Relaxed structures from a DFT study of an O vacancy holding one H in amorphous In-Ga-Zn oxide (In:Ga:Zn = 1:3:6)

They can include metastable forms and reference structures, such as a clean host or a free molecule. Learned potentials proposed many of the starting structures, and made any amorphous part.

A periodic cell (Ga21HIn7O83Zn42, charge +1), relaxed in HSE06:
154
Lattice="12.4301 0 0 0 12.4301 0 0 0 12.4301" pbc="T T T"
Ga 8.129 9.543 0.145
O 0.495 4.279 0.225
Ga 3.632 8.796 0.318
Zn 5.599 11.497 0.307
Zn 6.205 6.821 0.409
Zn 3.316 1.478 0.472
Zn 5.127 4.061 0.839
O 3.477 5.152 0.849
Zn 11.289 3.367 1.048
O 5.031 9.79 0.973
O 7.475 11.094 0.95
Zn 11.23 8.576 1.333
Ga 8.816 12.312 1.319
O 4.497 0.24 1.447
Ga 1.905 4.303 1.377
O 9.33 9.017 1.392
O 11.492 6.553 1.465
O 2.433 2.611 1.749
Zn 9.57 5.902 1.66
O 0.667 9.856 1.684
O 2.778 8.135 1.769
O 10.666 12.119 1.875
O 9.632 3.916 2.03
O 5.693 6.317 2.149
O 7.917 1.107 2.305
O 5.9 3.026 2.29
Zn 6.01 1.006 2.366
Zn 7.945 3.082 2.468
Zn 0.117 11.541 2.498
O 12.205 2.812 2.705
In 3.588 6.442 2.724
O 1.695 0.178 2.809
Zn 5.176 9.474 2.835
O 1.672 5.387 2.865
Ga 1.314 1.929 3.12
Zn 0.174 6.8 3.054
Ga 1.894 9.288 3.067
O 8.433 6.62 3.206
Zn 3.558 12.208 3.2
O 11.134 8.304 3.425
In 9.061 8.728 3.46
Ga 6.447 7.179 3.561
O 3.473 10.294 3.624
Zn 10.631 3.307 3.659
Zn 10.331 0.059 3.768
O 6.984 9.01 3.756
O 4.592 7.84 3.969
O 1.541 7.776 4.12
O 5.149 0.721 4.217
O 0.666 10.399 4.207
In 5.262 3.226 4.26
O 7.412 3.734 4.409
O 4.135 4.942 4.403
O 9.73 1.762 4.473
O 2.299 2.601 4.536
O 9.765 10.747 4.535
O 12.107 0.536 4.628
Zn 2.176 4.495 4.578
O 10.462 4.708 5.007
In 8.467 5.5 5.019
In 11.43 9.439 5.122
Zn 3.89 9.207 5.223
O 6.66 6.614 5.313
Ga 0.902 11.835 5.33
Zn 8.168 2.317 5.428
O 9.29 8.29 5.71
O 0.914 5.2 5.819
Zn 10.976 1.442 5.934
Zn 4.938 5.928 5.946
Zn 1.417 7.053 5.92
O 2.405 0.134 6.006
Ga 5.673 0.6 5.998
Zn 7.22 8.527 5.952
Zn 8.749 11.255 6.079
O 5.399 2.422 6.243
Ga 11.78 4.445 6.247
O 7.537 0.53 6.289
Zn 2.448 2.078 6.335
O 12.142 8.03 6.55
O 5.354 8.974 6.554
O 12.339 10.921 6.744
O 12.113 2.701 6.782
O 3.25 6.535 6.822
O 2.671 9.59 6.777
O 10.029 0.124 7.122
O 8.611 5.911 7.075
O 8.922 2.773 7.198
In 10.3 7.188 7.211
O 7.766 10.133 7.3
O 3.201 3.608 7.401
Zn 3.087 11.431 7.365
O 5.044 12.018 7.412
Zn 0.882 9.361 7.527
O 5.654 5.036 7.623
Zn 3.939 8.187 7.625
Ga 8.594 1.11 7.824
Ga 5.015 3.352 7.809
O 11.093 5.211 7.819
Zn 5.901 10.264 7.902
H 1.981 1.644 8.038
Zn 9.204 4.361 8.132
Ga 11.323 11.674 8.139
Ga 2.855 5.264 8.168
Ga 0.479 2.084 8.325
Zn 7.061 6.085 8.408
O 1.286 6.168 8.67
O 12.304 0.5 9.05
In 8.569 9.294 9.023
O 10.452 10.369 8.97
O 6.866 7.886 9.07
O 9.957 7.758 9.213
O 5.175 2.202 9.293
Ga 12.282 5.178 9.261
O 2.98 11.797 9.315
Zn 4.83 0.091 9.413
O 3.386 8.146 9.393
O 0.727 9.051 9.383
O 0.362 3.448 9.509
O 8.387 1.032 9.572
O 8.303 5.082 9.694
O 5.362 10.113 9.805
O 3.491 4.828 9.856
Ga 1.699 7.589 9.881
Zn 3.35 10.004 9.986
Zn 11.336 9.054 10.088
Zn 1.451 0.076 10.346
Zn 3.462 3.019 10.425
Ga 5.884 8.464 10.534
Zn 9.645 6.392 10.612
O 11.483 5.905 10.662
O 8.377 10.176 10.842
Zn 7.948 11.989 10.75
O 6.02 0.173 11.042
Ga 6.125 2.041 10.984
Zn 9.38 1.971 11.105
O 2.168 1.746 11.175
Zn 0.53 2.823 11.349
Ga 7.69 4.689 11.42
Zn 3.527 5.958 11.441
O 7.683 2.84 11.534
O 1.765 6.9 11.538
O 4.608 7.618 11.677
O 2.558 9.893 11.752
O 0.391 11.763 11.788
O 11.158 2.2 11.89
O 6.016 5.136 11.891
O 7.114 8.193 11.924
O 11.834 8.905 11.914
O 9.323 0.234 12.026
O 4.683 2.604 11.964
Zn 11.266 0.235 12.33
O 8.873 5.787 12.279
Zn 0.083 6.258 12.259
Ga 0.802 10.037 12.261
